Relaxed surfaces of Zn24Se6S17 (I-4m2)

Miller indices refer to the conventional cell with roughly a = 3.9 Å, c = 130.7 Å. A slab's termination, or an adsorbate's site, needn't be the most stable one. Unless it was free, the lattice is the bulk crystal's, which may come from another functional.

A (001) slab (34 S, 12 Se and 48 Zn atoms), relaxed in r2SCAN:
94
Lattice="5.4561 0 0 0 5.4561 0 0 0 76.9" pbc="T T F"
Zn 4.91 0.537 7.181
Zn 3.275 2.172 7.184
Se 1.365 1.354 8.461
Se 4.093 4.083 8.461
Zn 0.037 2.754 9.951
Zn 2.693 5.41 9.952
Se 4.093 1.354 11.395
Se 1.364 4.082 11.464
Zn 5.437 0.009 12.905
Zn 2.747 2.699 12.905
Se 1.364 1.354 14.379
Se 4.092 4.082 14.378
Zn 0.003 2.721 15.855
Zn 2.724 5.442 15.855
S 4.091 1.354 17.18
S 1.363 4.082 17.187
Zn 2.729 2.716 18.512
Zn 5.453 5.447 18.512
S 1.363 1.353 19.839
S 4.091 4.081 19.839
Zn 5.455 2.717 21.166
Zn 2.726 5.445 21.166
S 4.091 1.353 22.492
S 1.363 4.081 22.493
Zn 2.727 2.716 23.82
Zn 5.454 5.445 23.82
S 1.363 1.352 25.147
S 4.091 4.08 25.147
Zn 5.455 2.716 26.474
Zn 2.727 5.444 26.474
S 4.091 1.352 27.801
S 1.363 4.08 27.801
Zn 2.727 2.716 29.128
Zn 5.455 5.444 29.128
S 1.363 1.352 30.455
S 4.091 4.08 30.455
Zn 5.455 2.716 31.782
Zn 2.727 5.444 31.782
S 4.091 1.352 33.109
S 1.363 4.08 33.109
Zn 2.727 2.716 34.436
Zn 5.455 5.444 34.436
S 1.363 1.352 35.763
S 4.091 4.08 35.763
Zn 5.455 2.716 37.091
Zn 2.727 5.444 37.091
S 4.091 1.352 38.418
S 1.363 4.08 38.418
Zn 2.727 2.716 39.745
Zn 5.455 5.444 39.745
S 1.363 1.352 41.072
S 4.091 4.08 41.072
Zn 5.455 2.716 42.399
Zn 2.727 5.444 42.399
S 4.091 1.352 43.727
S 1.363 4.08 43.727
Zn 2.727 2.716 45.054
Zn 5.455 5.444 45.054
S 1.363 1.352 46.381
S 4.091 4.08 46.381
Zn 5.455 2.716 47.708
Zn 2.727 5.444 47.708
S 4.091 1.352 49.035
S 1.363 4.08 49.035
Zn 2.727 2.716 50.362
Zn 5.455 5.444 50.362
S 1.363 1.352 51.689
S 4.091 4.08 51.689
Zn 5.455 2.716 53.016
Zn 2.726 5.443 53.016
S 4.091 1.351 54.343
S 1.363 4.079 54.343
Zn 2.727 2.715 55.67
Zn 5.454 5.444 55.67
S 1.363 1.351 56.997
S 4.091 4.079 56.997
Zn 0.001 2.716 58.323
Zn 2.725 5.441 58.323
S 4.091 1.35 59.649
S 1.363 4.078 59.656
Zn 2.731 2.711 60.98
Zn 5.452 5.446 60.98
Se 1.364 1.35 62.457
Se 4.092 4.078 62.457
Zn 0.019 2.733 63.93
Zn 2.709 5.423 63.931
Se 4.092 1.35 65.372
Se 1.364 4.078 65.441
Zn 5.421 0.022 66.884
Zn 2.765 2.678 66.884
Se 1.365 1.349 68.375
Se 4.093 4.078 68.375
Zn 0.547 3.26 69.651
Zn 2.182 4.895 69.655

A (101) slab (51 S, 18 Se and 72 Zn atoms), relaxed in r2SCAN with the first 51 atoms held:
141
Lattice="3.8581 0 0 -1.929 65.3389 0 0 0 25.3784" pbc="T T F"
Zn 1.929 4.024 10.652
Se 0 5.495 10.696
Zn 1.929 9.92 10.826
S 0 11.248 10.866
Zn 1.929 15.228 10.983
S 0 16.555 11.022
Zn 1.929 20.534 11.14
S 0 21.86 11.179
Zn 1.929 25.839 11.297
S 0 27.165 11.336
Zn 1.929 31.144 11.453
S 0 32.47 11.492
Zn 1.929 36.449 11.61
S 0 37.775 11.649
Zn 1.929 41.754 11.767
S 0 43.08 11.806
Zn 1.929 47.059 11.923
S 0 48.385 11.963
Zn 1.929 52.364 12.08
S 0 53.693 12.119
Zn 1.929 57.97 12.246
Se 0 59.445 12.289
Zn 1.929 63.936 12.422
Zn 0 0.947 12.491
Se 1.929 2.478 12.536
Zn 0 6.914 12.667
Se 1.929 8.387 12.711
Zn 0 12.519 12.833
S 1.929 13.845 12.872
Zn 0 17.824 12.99
S 1.929 19.15 13.029
Zn 0 23.129 13.146
S 1.929 24.455 13.186
Zn 0 28.434 13.303
S 1.929 29.761 13.342
Zn 0 33.739 13.46
S 1.929 35.066 13.499
Zn 0 39.045 13.616
S 1.929 40.371 13.656
Zn 0 44.35 13.773
S 1.929 45.676 13.812
Zn 0 49.655 13.93
S 1.929 50.981 13.969
Zn 0 54.963 14.087
Se 1.929 56.439 14.13
Zn 0 60.859 14.261
Se 1.929 62.349 14.305
Zn 1.929 3.91 14.509
Se 0 5.382 14.552
Zn 1.929 9.806 14.683
S 0 11.134 14.722
S 0 11.556 6.875
S 0 16.749 7.077
S 0 22.045 7.236
Zn 1.929 10.508 7.277
S 0 27.347 7.393
Zn 1.929 15.705 7.579
S 0 32.651 7.55
Zn 1.929 20.993 7.741
S 0 37.956 7.707
Zn 1.929 26.293 7.899
S 0 43.262 7.864
S 0 48.566 8.02
Zn 1.929 31.597 8.056
Zn 1.929 36.902 8.213
S 0 53.873 8.192
Se 0 59.719 8.203
Se 1.929 3.049 8.426
Zn 1.929 42.207 8.37
Zn 1.929 47.512 8.526
Se 1.929 8.524 8.65
Zn 1.929 52.821 8.696
Zn 1.929 58.498 8.806
Zn 0 1.738 8.967
Zn 0 12.64 8.962
S 1.929 13.942 9.034
Zn 0 17.917 9.091
Zn 0 7.256 9.194
S 1.929 19.237 9.197
Zn 0 23.217 9.239
S 1.929 24.539 9.357
Zn 0 28.52 9.393
S 1.929 29.844 9.514
Zn 0 33.825 9.55
S 1.929 35.149 9.671
Zn 0 39.13 9.706
S 1.929 40.454 9.828
Zn 0 44.435 9.863
Zn 1.929 64.911 9.928
S 1.929 45.759 9.985
Zn 0 49.739 10.019
S 1.929 51.061 10.145
Zn 0 55.076 10.173
Se 1.929 56.577 10.229
Zn 0 60.96 10.301
Se 1.929 62.502 10.379
S 0 16.407 14.837
Zn 1.929 15.072 14.913
S 0 21.715 15.003
Zn 1.929 20.385 15.055
Zn 1.929 25.693 15.208
S 0 27.022 15.161
S 0 32.327 15.318
Zn 1.929 30.998 15.363
Zn 1.929 36.303 15.519
S 0 37.632 15.475
S 0 42.937 15.631
Zn 1.929 41.609 15.676
Zn 1.929 46.915 15.832
S 0 48.244 15.789
Zn 1.929 52.233 15.989
S 0 53.571 15.952
Zn 1.929 57.806 16.235
Se 0 59.318 16.185
Zn 0 0.879 16.345
Zn 0 12.771 16.293
Zn 0 18.063 16.405
Zn 1.929 63.851 16.371
Se 1.929 2.396 16.462
Zn 0 7.02 16.637
Zn 0 23.378 16.564
Se 1.929 8.446 16.653
Zn 0 28.685 16.721
S 1.929 13.815 16.842
Zn 0 33.991 16.878
S 1.929 19.09 16.972
Zn 0 39.296 17.035
S 1.929 24.401 17.131
Zn 0 44.602 17.191
S 1.929 29.708 17.288
Zn 0 49.913 17.344
S 1.929 35.013 17.445
Zn 0 55.263 17.48
S 1.929 40.319 17.601
Zn 0 61.183 17.686
S 1.929 45.625 17.757
Zn 1.929 4.363 17.884
S 1.929 50.937 17.909
Se 1.929 56.398 18.222
Se 1.929 62.366 18.342
Se 0 5.484 18.577
